Relaxed structures from a DFT study of N(CH3)2 adsorbed on Si-terminated HfSi(210) (axes b < c < a)

They can include metastable forms and reference structures, such as a clean host or a free molecule. Learned potentials proposed many of the starting structures, and made any amorphous part.

A slab (C2H6Hf24NSi24), relaxed in rev-vdW-DF2 with the first 20 atoms held:
57
Lattice="11.48 0 0 -4.7718 9.3161 0 0 0 22.5" pbc="T T F"
Si 0.788 1.233 6
Si 4.815 4.577 6
Si -1.598 5.891 6
Si 2.429 9.235 6
Hf 9.566 1.217 6.156
Hf 3.223 2.393 6.156
Hf 7.18 5.875 6.156
Hf 0.837 7.051 6.156
Hf 6.514 2.595 6.669
Hf 0.172 3.771 6.669
Hf 4.129 7.253 6.669
Hf -2.214 8.428 6.669
Si 4.923 0.411 6.825
Si 8.95 3.754 6.825
Si 2.537 5.069 6.825
Si 6.564 8.412 6.825
Si 2.329 3.303 8.543
Si 7.395 4.618 8.543
Si -0.057 7.961 8.543
Si 5.009 9.276 8.543
Hf 4.69 4.614 8.735
Hf 0.739 1.114 8.758
Hf -1.644 5.768 8.755
Hf 2.305 9.265 8.77
Hf 4.032 1.349 9.234
Hf 1.646 5.995 9.236
Hf 6.795 7.141 9.245
Hf 9.181 2.483 9.257
Si 0.075 3.758 9.347
Si -2.308 8.425 9.344
Si 6.46 2.529 9.357
Si 4.08 7.175 9.424
Hf 2.235 3.348 11.172
Hf 7.399 4.533 11.191
Hf -0.137 8.006 11.175
Hf 4.993 9.198 11.19
Si 4.952 3.334 11.305
Si -2.521 6.749 11.346
Si -0.143 2.083 11.366
Si 2.573 7.99 11.366
Hf 1.605 0.101 11.619
Hf 6.749 1.251 11.627
Hf -0.803 4.748 11.617
Si 1.547 5.88 12.025
Hf 4.335 5.887 11.97
Si 6.698 7.236 12.018
Si 4 1.216 12.051
Si 9.046 2.541 12.074
N 4.247 5.755 14.021
H 3.629 3.733 14.121
H 4.837 7.761 14.354
C 3.792 4.6 14.777
C 4.481 6.883 14.91
H 2.841 4.819 15.304
H 3.55 7.167 15.439
H 4.542 4.312 15.541
H 5.24 6.63 15.677

A slab (C2H6Hf24NSi24), relaxed in rev-vdW-DF2 with the first 20 atoms held:
57
Lattice="11.48 0 0 -4.7718 9.3161 0 0 0 22.5" pbc="T T F"
Si 0.788 1.233 6
Si 4.815 4.577 6
Si -1.598 5.891 6
Si 2.429 9.235 6
Hf 9.566 1.217 6.156
Hf 3.223 2.393 6.156
Hf 7.18 5.875 6.156
Hf 0.837 7.051 6.156
Hf 6.514 2.595 6.669
Hf 0.172 3.771 6.669
Hf 4.129 7.253 6.669
Hf -2.214 8.428 6.669
Si 4.923 0.411 6.825
Si 8.95 3.754 6.825
Si 2.537 5.069 6.825
Si 6.564 8.412 6.825
Si 2.329 3.303 8.543
Si 7.395 4.618 8.543
Si -0.057 7.961 8.543
Si 5.009 9.276 8.543
Hf 4.687 4.605 8.738
Hf 2.3 9.269 8.748
Hf 0.737 1.104 8.762
Hf -1.641 5.763 8.771
Hf 4.024 1.337 9.232
Si 6.451 2.525 9.348
Hf 9.174 2.483 9.255
Hf 1.663 5.984 9.276
Hf 6.799 7.143 9.252
Si -2.305 8.408 9.349
Si 0.079 3.749 9.36
Si 4.079 7.173 9.361
Hf 2.223 3.287 11.162
Hf 7.355 4.519 11.194
Hf -0.165 7.981 11.185
Si 2.536 7.999 11.233
Hf 4.974 9.177 11.18
Si 4.928 3.33 11.322
Si -0.165 2.053 11.365
Si -2.545 6.716 11.37
Hf 1.581 0.065 11.624
Hf 6.721 1.241 11.614
Hf -0.823 4.708 11.646
Hf 4.313 5.908 11.709
Si 3.98 1.175 12.039
Si 9.015 2.53 12.07
Si 1.529 5.854 12.141
Si 6.636 7.184 12.072
N 2.874 5.841 13.521
H 2.748 3.701 13.683
H 2.903 7.932 13.933
C 2.81 4.598 14.323
C 2.893 6.978 14.473
H 3.726 4.494 14.929
H 1.932 4.606 14.994
H 2.004 6.946 15.129
H 3.8 6.922 15.098

A slab (C2H6Hf24NSi24), relaxed in rev-vdW-DF2 with the first 20 atoms held:
57
Lattice="11.48 0 0 -4.7718 9.3161 0 0 0 22.5" pbc="T T F"
Si 0.788 1.233 6
Si 4.815 4.577 6
Si -1.598 5.891 6
Si 2.429 9.235 6
Hf 9.566 1.217 6.156
Hf 3.223 2.393 6.156
Hf 7.18 5.875 6.156
Hf 0.837 7.051 6.156
Hf 6.514 2.595 6.669
Hf 0.172 3.771 6.669
Hf 4.129 7.253 6.669
Hf -2.214 8.428 6.669
Si 4.923 0.411 6.825
Si 8.95 3.754 6.825
Si 2.537 5.069 6.825
Si 6.564 8.412 6.825
Si 2.329 3.303 8.543
Si 7.395 4.618 8.543
Si -0.057 7.961 8.543
Si 5.009 9.276 8.543
Hf 4.69 4.614 8.735
Hf 0.739 1.114 8.758
Hf -1.644 5.768 8.755
Hf 2.305 9.264 8.77
Hf 4.032 1.349 9.233
Hf 1.646 5.995 9.236
Hf 6.795 7.141 9.245
Hf 9.18 2.483 9.257
Si 0.075 3.758 9.347
Si -2.308 8.424 9.344
Si 6.46 2.529 9.357
Si 4.08 7.175 9.425
Hf 2.235 3.348 11.172
Hf 7.399 4.533 11.191
Hf -0.137 8.005 11.175
Hf 4.993 9.198 11.19
Si 4.952 3.334 11.304
Si -2.521 6.749 11.347
Si -0.143 2.083 11.366
Si 2.574 7.989 11.367
Hf 1.605 0.101 11.619
Hf 6.749 1.251 11.627
Hf -0.803 4.748 11.617
Si 1.546 5.88 12.024
Hf 4.335 5.885 11.971
Si 6.698 7.235 12.018
Si 4.001 1.215 12.05
Si 9.046 2.541 12.074
N 4.246 5.743 14.021
H 3.602 3.728 14.11
H 4.863 7.739 14.368
C 3.777 4.589 14.771
C 4.493 6.862 14.918
H 2.83 4.817 15.301
H 3.564 7.156 15.446
H 4.525 4.286 15.531
H 5.247 6.595 15.685

A slab (C2H6Hf24NSi24), relaxed in rev-vdW-DF2 with the first 20 atoms held:
57
Lattice="11.48 0 0 -4.7718 9.3161 0 0 0 22.5" pbc="T T F"
Si 0.788 1.233 6
Si 4.815 4.577 6
Si -1.598 5.891 6
Si 2.429 9.235 6
Hf 9.566 1.217 6.156
Hf 3.223 2.393 6.156
Hf 7.18 5.875 6.156
Hf 0.837 7.051 6.156
Hf 6.514 2.595 6.669
Hf 0.172 3.771 6.669
Hf 4.129 7.253 6.669
Hf -2.214 8.428 6.669
Si 4.923 0.411 6.825
Si 8.95 3.754 6.825
Si 2.537 5.069 6.825
Si 6.564 8.412 6.825
Si 2.329 3.303 8.543
Si 7.395 4.618 8.543
Si -0.057 7.961 8.543
Si 5.009 9.276 8.543
Hf 4.69 4.614 8.735
Hf 0.739 1.114 8.758
Hf -1.644 5.768 8.755
Hf 2.305 9.265 8.77
Hf 4.032 1.349 9.234
Hf 1.645 5.995 9.236
Hf 6.795 7.141 9.245
Hf 9.18 2.483 9.257
Si 0.075 3.758 9.347
Si -2.307 8.425 9.344
Si 6.46 2.529 9.357
Si 4.08 7.175 9.424
Hf 2.235 3.348 11.172
Hf 7.399 4.533 11.19
Hf -0.137 8.005 11.176
Hf 4.993 9.198 11.189
Si 4.952 3.335 11.305
Si -2.521 6.749 11.346
Si -0.143 2.083 11.365
Si 2.573 7.99 11.365
Hf 1.605 0.101 11.619
Hf 6.749 1.251 11.626
Hf -0.803 4.748 11.617
Si 1.546 5.879 12.025
Hf 4.335 5.887 11.97
Si 6.698 7.236 12.018
Si 4 1.216 12.051
Si 9.046 2.541 12.074
N 4.244 5.762 14.02
H 3.659 3.731 14.132
H 4.793 7.783 14.336
C 3.807 4.604 14.783
C 4.456 6.901 14.9
H 2.852 4.811 15.307
H 3.52 7.17 15.428
H 4.56 4.333 15.549
H 5.222 6.671 15.667

A slab (C2H6Hf24NSi24), relaxed in rev-vdW-DF2 with the first 20 atoms held:
57
Lattice="11.48 0 0 -4.7718 9.3161 0 0 0 22.5" pbc="T T F"
Si 0.788 1.233 6
Si 4.815 4.577 6
Si -1.598 5.891 6
Si 2.429 9.235 6
Hf 9.566 1.217 6.156
Hf 3.223 2.393 6.156
Hf 7.18 5.875 6.156
Hf 0.837 7.051 6.156
Hf 6.514 2.595 6.669
Hf 0.172 3.771 6.669
Hf 4.129 7.253 6.669
Hf -2.214 8.428 6.669
Si 4.923 0.411 6.825
Si 8.95 3.754 6.825
Si 2.537 5.069 6.825
Si 6.564 8.412 6.825
Si 2.329 3.303 8.543
Si 7.395 4.618 8.543
Si -0.057 7.961 8.543
Si 5.009 9.276 8.543
Hf 2.302 9.274 8.735
Hf 0.746 1.109 8.754
Hf 4.691 4.609 8.763
Hf -1.647 5.77 8.761
Hf 4.03 1.339 9.23
Hf 1.645 6.005 9.239
Hf 9.179 2.48 9.255
Si 0.079 3.764 9.346
Hf 6.795 7.141 9.255
Si -2.308 8.414 9.348
Si 6.465 2.522 9.424
Si 4.073 7.188 9.356
Hf 2.248 3.351 11.173
Hf 7.38 4.546 11.192
Hf -0.153 7.999 11.178
Hf 5.008 9.199 11.184
Si -0.136 2.094 11.339
Si 2.562 7.983 11.3
Si 4.962 3.327 11.356
Si -2.53 6.741 11.37
Hf 1.584 0.093 11.614
Hf -0.783 4.758 11.625
Hf 4.363 5.905 11.622
Si 3.942 1.217 12.017
Hf 6.75 1.222 11.961
Si 9.091 2.578 12.05
Si 1.617 5.874 12.063
Si 6.657 7.203 12.072
N 6.865 1.128 14.007
H 3.624 8.985 14.072
H 5.401 2.618 14.347
C 7.813 0.314 14.748
C 6.094 1.972 14.905
H 8.524 0.946 15.318
H 6.761 2.622 15.505
H 2.517 8.971 15.469
H 5.497 1.36 15.61
